Relaxed structures from a DFT study of these cases:
- a layer of atomic H on the W(110) surface; 15.8 H atoms/nm²
- subsurface interstitial H under the W(110) surface
- inward diffusion of H at the W(110) surface
- outward diffusion of H at the W(110) surface
- the transition state for diffusion of H into the W(110) surface

They can include metastable forms, forms that only their symmetry keeps from distorting, and reference structures, such as a clean host or a free molecule. Many lattices were held, and may come from another functional. Learned potentials proposed many of the starting structures, and made any amorphous part.

A slab (9 H and 48 W atoms), relaxed in rev-vdW-DF2 with the first 16 atoms held:
57
Lattice="7.7703 0 0 -2.5901 7.3259 0 0 0 24.7" pbc="T T F"
W 0 0 5.5
W 2.59 0.916 5.5
W 5.18 1.831 5.5
W 0 2.747 5.5
W 2.59 3.663 5.5
W 5.18 4.579 5.5
W 0 5.494 5.5
W 2.59 6.41 5.5
W 3.885 0 7.743
W 6.475 0.916 7.743
W 1.295 1.831 7.743
W 3.885 2.747 7.743
W -1.295 3.663 7.743
W 1.295 4.579 7.743
W 3.885 5.494 7.743
W -1.295 6.41 7.743
W 7.769 0 9.995
W 2.59 0.916 9.987
W 5.181 1.83 9.994
W 0 2.749 9.993
W 2.591 3.662 9.991
W 5.18 4.578 9.988
W -0.001 5.494 9.991
W 2.589 6.41 9.994
W 6.479 0.918 12.23
W 1.295 1.835 12.234
W 3.891 2.744 12.231
W -1.295 3.666 12.237
W 1.294 4.579 12.226
W 3.887 5.491 12.232
W -1.298 6.415 12.232
W 1.296 7.324 12.233
W -0.001 0.004 14.486
W 2.592 0.917 14.484
W 5.192 1.834 14.495
W -0.006 2.74 14.47
W 2.602 3.665 14.473
W 5.182 4.586 14.497
W -0.007 5.501 14.479
W 2.611 6.429 14.455
W 1.32 4.616 16.57
W 3.859 0.004 16.69
W 6.485 0.965 16.713
W 1.359 1.847 16.66
W 3.842 2.796 16.74
W -1.259 3.693 16.73
W 3.902 5.494 16.69
W -1.246 6.398 16.75
H 0.472 3.345 17.673
H 2.218 5.894 17.714
H 4.747 1.274 17.78
H 4.79 6.83 17.784
H 6.567 2.318 18.05
H 2.561 2.371 18.033
H 4.082 4.134 18.036
H -0.086 7.126 18.039
H -1.228 5.031 18.069

A slab (9 H and 48 W atoms), relaxed in rev-vdW-DF2 with the first 16 atoms held:
57
Lattice="7.7703 0 0 -2.5901 7.3259 0 0 0 24.7" pbc="T T F"
W 0 0 5.5
W 2.59 0.916 5.5
W 5.18 1.831 5.5
W 0 2.747 5.5
W 2.59 3.663 5.5
W 5.18 4.579 5.5
W 0 5.494 5.5
W 2.59 6.41 5.5
W 3.885 0 7.743
W 6.475 0.916 7.743
W 1.295 1.831 7.743
W 3.885 2.747 7.743
W -1.295 3.663 7.743
W 1.295 4.579 7.743
W 3.885 5.494 7.743
W -1.295 6.41 7.743
W 0.001 0 9.99
W 2.59 0.917 9.991
W 5.181 1.832 9.994
W 0 2.748 9.989
W 2.592 3.665 9.989
W 5.179 4.578 9.991
W 0 5.495 9.995
W 2.589 6.41 9.992
W 6.477 0.913 12.23
W 1.299 1.829 12.229
W 3.883 2.747 12.23
W 6.471 3.664 12.232
W 1.293 4.575 12.232
W 3.881 5.493 12.236
W -1.297 6.406 12.232
W 1.298 7.322 12.232
W 2.58 0.899 14.473
W 5.175 1.817 14.464
W -0.002 2.737 14.472
W 2.588 3.661 14.49
W 5.179 4.576 14.487
W -0.002 5.495 14.471
W 2.583 6.407 14.494
W 5.171 7.309 14.488
W 6.491 3.609 16.604
W 6.459 0.87 16.685
W 1.291 1.816 16.699
W 3.86 2.72 16.669
W 1.29 4.536 16.679
W -1.367 6.385 16.718
W 1.248 7.308 16.67
W 3.883 5.39 16.797
H 5.611 2.311 17.704
H 0.275 6.035 17.747
H 0.37 0.62 17.836
H 2.967 1.486 17.816
H 0.443 3.266 17.812
H 2.795 7.283 17.897
H 4.095 3.97 18.033
H 2.439 5.145 18.032
H 5.297 5.675 18.071

A slab (9 H and 48 W atoms), relaxed in rev-vdW-DF2 with the first 16 atoms held:
57
Lattice="7.7703 0 0 -2.5901 7.3259 0 0 0 24.7" pbc="T T F"
W 0 0 5.5
W 2.59 0.916 5.5
W 5.18 1.831 5.5
W 0 2.747 5.5
W 2.59 3.663 5.5
W 5.18 4.579 5.5
W 0 5.494 5.5
W 2.59 6.41 5.5
W 3.885 0 7.743
W 6.475 0.916 7.743
W 1.295 1.831 7.743
W 3.885 2.747 7.743
W -1.295 3.663 7.743
W 1.295 4.579 7.743
W 3.885 5.494 7.743
W -1.295 6.41 7.743
W 2.59 0.914 9.99
W 5.18 1.831 9.993
W -0.001 2.748 9.993
W 2.588 3.664 9.989
W 5.179 4.578 9.992
W -0.001 5.493 9.994
W 2.589 6.41 9.993
W -2.59 7.325 9.992
W 6.478 0.916 12.231
W 1.298 1.83 12.228
W 3.882 2.752 12.226
W -1.295 3.665 12.235
W 1.297 4.582 12.234
W 3.887 5.496 12.233
W -1.292 6.409 12.233
W 1.294 7.324 12.231
W 5.136 1.822 14.444
W 0.004 0.004 14.486
W 2.587 0.92 14.483
W 0.045 2.762 14.461
W 2.603 3.677 14.487
W 5.187 4.591 14.491
W 0.005 5.503 14.495
W 2.6 6.416 14.489
H 6.426 2.337 15.64
W 3.918 0.052 16.675
W 6.563 0.885 16.749
W 1.353 1.876 16.711
W 3.9 2.804 16.71
W -1.259 3.786 16.75
W 1.355 4.618 16.684
W 3.929 5.531 16.72
W -1.258 6.481 16.701
H 2.236 0.389 17.823
H 4.837 1.314 17.777
H -0.359 2.227 17.817
H -0.388 5.029 17.839
H 2.202 5.897 17.796
H 2.232 3.111 17.852
H 4.804 4.037 17.856
H 4.676 6.807 17.916

A slab (9 H and 48 W atoms), relaxed in rev-vdW-DF2 with the first 16 atoms held:
57
Lattice="7.7703 0 0 -2.5901 7.3259 0 0 0 24.7" pbc="T T F"
W 0 0 5.5
W 2.59 0.916 5.5
W 5.18 1.831 5.5
W 0 2.747 5.5
W 2.59 3.663 5.5
W 5.18 4.579 5.5
W 0 5.494 5.5
W 2.59 6.41 5.5
W 3.885 0 7.743
W 6.475 0.916 7.743
W 1.295 1.831 7.743
W 3.885 2.747 7.743
W -1.295 3.663 7.743
W 1.295 4.579 7.743
W 3.885 5.494 7.743
W -1.295 6.41 7.743
W 0 -0.001 9.991
W 2.591 0.914 9.992
W 5.179 1.83 9.991
W 0 2.747 9.992
W 2.59 3.663 9.991
W 5.18 4.579 9.992
W -0.001 5.494 9.992
W 2.588 6.41 9.992
W 6.479 0.918 12.231
W 1.302 1.832 12.227
W 3.886 2.752 12.231
W -1.293 3.665 12.227
W 1.295 4.58 12.235
W 3.883 5.501 12.227
W -1.294 6.411 12.235
W 1.293 7.323 12.233
W 0.004 0.017 14.49
W 2.588 0.92 14.486
W 5.153 1.792 14.468
W 0.055 2.742 14.476
W 2.605 3.672 14.49
W 5.157 4.629 14.476
W 0.009 5.507 14.497
W 2.595 6.41 14.486
H 6.149 3.201 15.13
W 3.919 0.046 16.699
W 6.511 0.959 16.707
W 1.338 1.883 16.7
W 3.914 2.795 16.706
W 1.332 4.637 16.697
W 3.919 5.553 16.7
W -1.252 6.464 16.697
W -1.238 3.742 16.808
H 2.232 0.387 17.813
H 4.81 1.309 17.81
H -0.38 2.222 17.844
H 2.259 3.145 17.799
H 4.813 4.047 17.842
H 2.21 5.896 17.814
H 4.804 6.84 17.799
H -0.373 4.97 17.913

A slab (9 H and 48 W atoms), relaxed in rev-vdW-DF2 with the first 16 atoms held:
57
Lattice="7.7703 0 0 -2.5901 7.3259 0 0 0 24.7" pbc="T T F"
W 0 0 5.5
W 2.59 0.916 5.5
W 5.18 1.831 5.5
W 0 2.747 5.5
W 2.59 3.663 5.5
W 5.18 4.579 5.5
W 0 5.494 5.5
W 2.59 6.41 5.5
W 3.885 0 7.743
W 6.475 0.916 7.743
W 1.295 1.831 7.743
W 3.885 2.747 7.743
W -1.295 3.663 7.743
W 1.295 4.579 7.743
W 3.885 5.494 7.743
W -1.295 6.41 7.743
W 0 -0.001 9.992
W 2.59 0.916 9.994
W 5.179 1.831 9.992
W 0.001 2.746 9.99
W 2.59 3.662 9.991
W 5.18 4.578 9.993
W 0 5.494 9.992
W 2.588 6.41 9.99
W 3.885 0.002 12.234
W 6.477 0.917 12.232
W 1.297 1.832 12.234
W 3.886 2.748 12.231
W -1.291 3.664 12.227
W 1.296 4.58 12.233
W 3.885 5.499 12.227
W -1.293 6.413 12.232
W 5.175 4.572 14.443
W 0.001 0.012 14.486
W 2.596 0.923 14.48
W 5.189 1.84 14.485
W 0.002 2.759 14.485
W 2.595 3.673 14.485
W 0.011 5.5 14.486
W 2.6 6.416 14.485
H 5.521 5.061 16.231
W 3.945 0.044 16.684
W 6.513 0.951 16.721
W 1.317 1.903 16.686
W 3.909 2.783 16.665
W -1.185 3.629 16.737
W 1.316 4.626 16.72
W 3.816 5.587 16.738
W -1.221 6.517 16.691
H 2.257 0.444 17.765
H 4.799 1.318 17.799
H 2.234 3.13 17.802
H 4.788 4.019 17.808
H -0.346 4.941 17.838
H 4.772 6.814 17.841
H -0.443 2.199 17.902
H 2.22 5.809 17.901

A slab (9 H and 48 W atoms), relaxed in rev-vdW-DF2 with the first 16 atoms held:
57
Lattice="7.7703 0 0 -2.5901 7.3259 0 0 0 24.7" pbc="T T F"
W 0 0 5.5
W 2.59 0.916 5.5
W 5.18 1.831 5.5
W 0 2.747 5.5
W 2.59 3.663 5.5
W 5.18 4.579 5.5
W 0 5.494 5.5
W 2.59 6.41 5.5
W 3.885 0 7.743
W 6.475 0.916 7.743
W 1.295 1.831 7.743
W 3.885 2.747 7.743
W -1.295 3.663 7.743
W 1.295 4.579 7.743
W 3.885 5.494 7.743
W -1.295 6.41 7.743
W 7.769 0 9.992
W 2.589 0.915 9.994
W 5.18 1.831 9.993
W 0 2.746 9.992
W 2.59 3.661 9.99
W 5.18 4.578 9.993
W -0.001 5.495 9.993
W 2.588 6.411 9.989
W 3.887 0.004 12.235
W 6.477 0.917 12.233
W 1.298 1.831 12.233
W 3.884 2.745 12.231
W -1.292 3.663 12.231
W 1.298 4.578 12.228
W 3.882 5.5 12.226
W -1.295 6.413 12.235
W 5.136 4.57 14.444
W 0.007 0.013 14.491
W 2.595 0.924 14.494
W 5.191 1.838 14.49
W 0.005 2.751 14.486
W 2.587 3.668 14.483
W 0.044 5.509 14.462
W 2.604 6.425 14.488
H -1.344 5.084 15.641
W 3.948 0.038 16.684
W 6.52 0.953 16.722
W 1.332 1.903 16.7
W 3.918 2.801 16.673
W 1.354 4.623 16.712
W 3.899 5.554 16.71
W -1.26 6.535 16.748
W -1.204 3.63 16.75
H 2.206 0.452 17.835
H 4.791 1.321 17.795
H 2.236 3.135 17.825
H 4.841 4.063 17.774
H -0.359 4.977 17.816
H -0.52 2.228 17.925
H 2.229 5.854 17.857
H 4.803 6.785 17.859

A slab (9 H and 48 W atoms), relaxed in rev-vdW-DF2 with the first 16 atoms held:
57
Lattice="7.7703 0 0 -2.5901 7.3259 0 0 0 24.7" pbc="T T F"
W 0 0 5.5
W 2.59 0.916 5.5
W 5.18 1.831 5.5
W 0 2.747 5.5
W 2.59 3.663 5.5
W 5.18 4.579 5.5
W 0 5.494 5.5
W 2.59 6.41 5.5
W 3.885 0 7.743
W 6.475 0.916 7.743
W 1.295 1.831 7.743
W 3.885 2.747 7.743
W -1.295 3.663 7.743
W 1.295 4.579 7.743
W 3.885 5.494 7.743
W -1.295 6.41 7.743
W 7.769 0 9.993
W 2.586 0.918 9.986
W 5.182 1.834 9.993
W -0.002 2.744 9.993
W 2.594 3.659 9.985
W 5.18 4.578 9.994
W -0.002 5.495 9.992
W 2.592 6.409 9.992
W 3.885 0.05 12.204
W 6.479 0.919 12.245
W 1.295 1.824 12.239
W 3.887 2.758 12.239
W 6.473 3.664 12.244
W 1.296 4.532 12.202
W 3.896 5.499 12.238
W -1.303 6.41 12.238
H 1.306 5.946 13.377
W 0.016 0.014 14.504
W 2.598 0.934 14.506
W 5.187 1.847 14.497
W 0.007 2.752 14.497
W 2.596 3.665 14.506
W 5.177 4.585 14.503
W -0.042 5.489 14.546
W 2.644 6.435 14.548
W 3.913 0.052 16.71
W 6.515 0.963 16.707
W 1.332 1.879 16.711
W 3.917 2.799 16.708
W -1.26 3.711 16.707
W 1.337 4.624 16.711
W 3.927 5.541 16.729
W -1.269 6.467 16.723
H 2.221 0.398 17.831
H 4.823 1.312 17.806
H -0.381 2.239 17.815
H 2.227 3.135 17.824
H 4.822 4.039 17.828
H -0.357 4.971 17.814
H 2.222 5.889 17.824
H 4.793 6.817 17.839

A slab (9 H and 48 W atoms), relaxed in rev-vdW-DF2 with the first 16 atoms held:
57
Lattice="7.7703 0 0 -2.5901 7.3259 0 0 0 24.7" pbc="T T F"
W 0 0 5.5
W 2.59 0.916 5.5
W 5.18 1.831 5.5
W 0 2.747 5.5
W 2.59 3.663 5.5
W 5.18 4.579 5.5
W 0 5.494 5.5
W 2.59 6.41 5.5
W 3.885 0 7.743
W 6.475 0.916 7.743
W 1.295 1.831 7.743
W 3.885 2.747 7.743
W -1.295 3.663 7.743
W 1.295 4.579 7.743
W 3.885 5.494 7.743
W -1.295 6.41 7.743
W -0.001 0 9.993
W 2.585 0.918 9.984
W 5.181 1.833 9.99
W -0.002 2.747 9.997
W 2.59 3.662 9.993
W 5.181 4.577 9.997
W -0.002 5.492 9.991
W 2.594 6.407 9.984
W 3.898 0.018 12.175
W 6.478 0.917 12.243
W 1.294 1.833 12.238
W 3.885 2.75 12.243
W 6.474 3.662 12.239
W 1.298 4.571 12.235
W 3.887 5.494 12.238
W -1.303 6.41 12.235
H 0.961 6.855 13.908
W 0.013 0.005 14.5
W 2.565 0.969 14.527
W 5.19 1.846 14.499
W 0.001 2.744 14.499
W 2.59 3.677 14.5
W 5.176 4.579 14.499
W -0.032 5.448 14.527
W 2.648 6.404 14.526
W 3.921 0.048 16.727
W 6.511 0.961 16.711
W 1.326 1.883 16.721
W 3.914 2.797 16.708
W -1.264 3.704 16.71
W 1.334 4.623 16.714
W 3.919 5.544 16.721
W -1.267 6.463 16.711
H 2.225 0.388 17.828
H 4.805 1.302 17.832
H -0.403 2.237 17.829
H 2.236 3.139 17.826
H 4.836 4.033 17.821
H -0.367 4.973 17.811
H 2.21 5.888 17.836
H 4.806 6.817 17.825

A slab (9 H and 48 W atoms), relaxed in rev-vdW-DF2 with the first 16 atoms held:
57
Lattice="7.7703 0 0 -2.5901 7.3259 0 0 0 24.7" pbc="T T F"
W 0 0 5.5
W 2.59 0.916 5.5
W 5.18 1.831 5.5
W 0 2.747 5.5
W 2.59 3.663 5.5
W 5.18 4.579 5.5
W 0 5.494 5.5
W 2.59 6.41 5.5
W 3.885 0 7.743
W 6.475 0.916 7.743
W 1.295 1.831 7.743
W 3.885 2.747 7.743
W -1.295 3.663 7.743
W 1.295 4.579 7.743
W 3.885 5.494 7.743
W -1.295 6.41 7.743
W 7.764 0.002 9.986
W 2.589 0.914 9.992
W 5.182 1.834 9.994
W -0.001 2.745 9.994
W 2.595 3.657 9.987
W 5.178 4.576 9.994
W -0.002 5.492 9.984
W 2.589 6.408 9.992
W 3.92 0.049 12.226
W 6.482 0.923 12.242
W 1.301 1.826 12.243
W 3.89 2.756 12.242
W 6.471 3.658 12.244
W 1.329 4.53 12.223
W 3.878 5.498 12.243
W -1.352 6.426 12.223
H 0.319 5.946 12.823
W 0.007 0.009 14.507
W 2.594 0.933 14.51
W 5.187 1.842 14.502
W 0.006 2.752 14.499
W 2.595 3.673 14.508
W 5.182 4.586 14.499
W 2.604 6.42 14.509
W -0.005 5.487 14.575
W 3.917 0.046 16.714
W 6.508 0.962 16.704
W 1.326 1.879 16.711
W 3.915 2.796 16.704
W -1.263 3.709 16.712
W 1.335 4.622 16.728
W 3.917 5.542 16.712
W -1.271 6.464 16.727
H 2.225 0.399 17.827
H 4.814 1.315 17.81
H -0.374 2.227 17.816
H 2.228 3.12 17.831
H 4.815 4.053 17.814
H -0.371 4.967 17.83
H 2.221 5.895 17.83
H 4.79 6.804 17.831

A slab (9 H and 48 W atoms), relaxed in rev-vdW-DF2 with the first 16 atoms held:
57
Lattice="7.7703 0 0 -2.5901 7.3259 0 0 0 24.7" pbc="T T F"
W 0 0 5.5
W 2.59 0.916 5.5
W 5.18 1.831 5.5
W 0 2.747 5.5
W 2.59 3.663 5.5
W 5.18 4.579 5.5
W 0 5.494 5.5
W 2.59 6.41 5.5
W 3.885 0 7.743
W 6.475 0.916 7.743
W 1.295 1.831 7.743
W 3.885 2.747 7.743
W -1.295 3.663 7.743
W 1.295 4.579 7.743
W 3.885 5.494 7.743
W -1.295 6.41 7.743
W 0 -0.001 9.993
W 2.591 0.914 9.997
W 5.178 1.828 9.991
W 0.004 2.743 9.984
W 2.59 3.662 9.993
W 5.175 4.58 9.984
W 0.001 5.495 9.991
W 2.588 6.41 9.996
W 3.888 0.004 12.239
W 6.476 0.915 12.242
W 1.298 1.834 12.238
W 3.883 2.748 12.242
W 6.463 3.646 12.175
W 1.306 4.582 12.236
W 3.886 5.498 12.237
W -1.296 6.422 12.236
H -0.95 4.153 13.887
W 0.012 0.004 14.5
W 2.6 0.937 14.501
W 5.182 1.834 14.5
W 0.033 2.711 14.524
W 2.589 3.678 14.5
W 5.133 4.598 14.525
W 0.042 5.554 14.529
W 2.606 6.428 14.5
W 3.922 0.052 16.707
W 6.508 0.965 16.713
W 1.328 1.881 16.717
W 3.918 2.797 16.711
W -1.262 3.707 16.725
W 1.334 4.624 16.715
W 3.916 5.546 16.718
W -1.268 6.463 16.712
H 2.243 0.383 17.815
H 4.811 1.313 17.822
H -0.388 2.234 17.833
H 2.221 3.146 17.827
H 4.827 4.046 17.827
H -0.368 4.972 17.827
H 2.198 5.904 17.822
H 4.817 6.806 17.827

A slab (9 H and 48 W atoms), relaxed in rev-vdW-DF2 with the first 16 atoms held:
57
Lattice="7.7703 0 0 -2.5901 7.3259 0 0 0 24.7" pbc="T T F"
W 0 0 5.5
W 2.59 0.916 5.5
W 5.18 1.831 5.5
W 0 2.747 5.5
W 2.59 3.663 5.5
W 5.18 4.579 5.5
W 0 5.494 5.5
W 2.59 6.41 5.5
W 3.885 0 7.743
W 6.475 0.916 7.743
W 1.295 1.831 7.743
W 3.885 2.747 7.743
W -1.295 3.663 7.743
W 1.295 4.579 7.743
W 3.885 5.494 7.743
W -1.295 6.41 7.743
W 0 -0.001 9.993
W 2.59 0.916 9.992
W 5.179 1.832 9.991
W 0 2.747 9.992
W 2.59 3.663 9.995
W 5.18 4.578 9.992
W 0.001 5.493 9.991
W 2.59 6.41 9.992
W 3.886 0.001 12.233
W 6.475 0.92 12.227
W 1.298 1.834 12.233
W 3.885 2.75 12.234
W -1.294 3.664 12.233
W 1.297 4.579 12.234
W 3.886 5.495 12.232
W -1.291 6.411 12.227
W 5.174 7.319 14.443
W 2.601 0.921 14.486
W 5.19 1.837 14.486
W 0.002 2.759 14.487
W 2.596 3.671 14.48
W 5.188 4.587 14.485
W 0.002 5.507 14.485
W 2.594 6.421 14.486
H 0.341 0.482 16.232
W 3.909 0.047 16.721
W 6.407 1.007 16.741
W 1.366 1.94 16.691
W 3.945 2.792 16.682
W -1.255 3.698 16.72
W 1.317 4.65 16.689
W 3.906 5.532 16.666
W -1.185 6.376 16.735
H 2.245 0.368 17.832
H -0.409 2.233 17.846
H 2.254 3.194 17.766
H 4.799 4.07 17.795
H 2.231 5.876 17.808
H 4.788 6.766 17.81
H 4.81 1.232 17.903
H -0.44 4.947 17.9

A slab (9 H and 48 W atoms), relaxed in rev-vdW-DF2 with the first 16 atoms held:
57
Lattice="7.7703 0 0 -2.5901 7.3259 0 0 0 24.7" pbc="T T F"
W 0 0 5.5
W 2.59 0.916 5.5
W 5.18 1.831 5.5
W 0 2.747 5.5
W 2.59 3.663 5.5
W 5.18 4.579 5.5
W 0 5.494 5.5
W 2.59 6.41 5.5
W 3.885 0 7.743
W 6.475 0.916 7.743
W 1.295 1.831 7.743
W 3.885 2.747 7.743
W -1.295 3.663 7.743
W 1.295 4.579 7.743
W 3.885 5.494 7.743
W -1.295 6.41 7.743
W 2.588 0.915 9.991
W 5.179 1.832 9.991
W 0 2.746 9.993
W 2.589 3.663 9.99
W 5.182 4.576 9.992
W -0.001 5.494 9.995
W 2.59 6.408 9.991
W 5.179 7.325 9.99
W 3.886 0.003 12.227
W 6.479 0.916 12.23
W 1.294 1.833 12.232
W 3.884 2.748 12.229
W -1.296 3.663 12.233
W 1.293 4.579 12.233
W 3.887 5.494 12.228
W -1.293 6.411 12.233
W 2.599 6.423 14.447
W 0.006 -0.001 14.496
W 2.591 0.916 14.475
W 5.187 1.84 14.48
W 0.005 2.758 14.485
W 2.595 3.669 14.482
W 5.191 4.591 14.475
W -0.004 5.504 14.486
H 2.314 6.052 16.273
W 3.936 2.787 16.642
W 3.83 0.146 16.669
W 6.515 0.947 16.687
W 1.312 1.881 16.726
W -1.249 3.704 16.677
W -1.265 6.467 16.71
W 1.353 4.534 16.782
W 3.961 5.493 16.771
H 4.808 1.327 17.787
H -0.434 2.19 17.82
H 4.862 4.026 17.792
H -0.316 4.965 17.799
H 2.189 0.405 17.855
H 4.827 6.755 17.873
H 1.714 3.146 18.043
H 2.598 5.142 18.105

A slab (9 H and 48 W atoms), relaxed in rev-vdW-DF2 with the first 16 atoms held:
57
Lattice="7.7703 0 0 -2.5901 7.3259 0 0 0 24.7" pbc="T T F"
W 0 0 5.5
W 2.59 0.916 5.5
W 5.18 1.831 5.5
W 0 2.747 5.5
W 2.59 3.663 5.5
W 5.18 4.579 5.5
W 0 5.494 5.5
W 2.59 6.41 5.5
W 3.885 0 7.743
W 6.475 0.916 7.743
W 1.295 1.831 7.743
W 3.885 2.747 7.743
W -1.295 3.663 7.743
W 1.295 4.579 7.743
W 3.885 5.494 7.743
W -1.295 6.41 7.743
W 7.768 0.001 9.993
W 2.59 0.916 9.991
W 5.18 1.832 9.995
W 0.002 2.747 9.99
W 2.592 3.663 9.991
W 5.181 4.579 9.991
W -0.001 5.495 9.99
W 2.587 6.411 9.99
W 6.478 0.915 12.235
W 1.294 1.832 12.232
W 3.889 2.743 12.231
W -1.296 3.667 12.234
W 1.296 4.579 12.225
W 3.886 5.494 12.228
W -1.296 6.414 12.231
W 1.298 7.322 12.236
W 2.597 0.918 14.466
W 5.189 1.835 14.503
W -0.008 2.738 14.475
W 2.595 3.672 14.46
W 5.18 4.588 14.464
W -0.003 5.491 14.494
W 2.608 6.425 14.484
W 5.174 7.32 14.493
H 4.989 4.212 16.319
W 1.326 1.819 16.633
W 1.337 4.588 16.619
W 3.853 0.022 16.707
W 3.838 2.752 16.694
W -1.26 6.414 16.654
W 6.498 0.921 16.753
W -1.09 3.608 16.816
W 3.817 5.571 16.785
H 2.181 0.315 17.82
H 2.036 5.892 17.825
H 4.531 1.338 17.861
H 0.525 3.422 17.878
H -1.396 5.068 18.012
H 6.494 2.281 18.129
H 3.803 4.104 18.056
H 4.134 6.886 18.095
